Relaxed crystal structures

SnSiO4 (I41/amd), relaxed in r2SCAN:
{"group": "I4_1/amd", "origin": 2, "cell": {"a": 6.469, "c": 6.064}, "sites": [["Sn", "4a", 0, 0.75, 0.125], ["Si", "4b", 0, 0.25, 0.375], ["O", "16h", 0, 0.0636, 0.1945]]}

SnO2 (Fm-3m), relaxed in r2SCAN:
{"group": "Fm-3m", "cell": {"a": 5.067}, "sites": [["Sn", "4a", 0, 0, 0], ["O", "8c", 0.25, 0.25, 0.25]]}

SnSiO4 (Cmcm), relaxed in r2SCAN:
{"group": "Cmcm", "cell": {"a": 5.439, "b": 7.904, "c": 6.561}, "sites": [["Sn", "4a", 0, 0, 0], ["Si", "4c", 0, 0.3518, 0.25], ["O", "8f", 0, 0.2461, 0.0423], ["O", "8g", 0.2517, 0.4718, 0.25]]}

HfSnO4 (C2/c), relaxed in r2SCAN:
{"group": "I2/a", "cell": {"a": 5.128, "b": 10.554, "c": 5.047, "beta": 95.52}, "sites": [["Hf", "4e", 0.25, 0.1134, 0], ["Sn", "4e", 0.25, 0.6513, 0], ["O", "8f", 0.9286, 0.465, 0.27], ["O", "8f", -0.0087, 0.719, 0.2495]]}
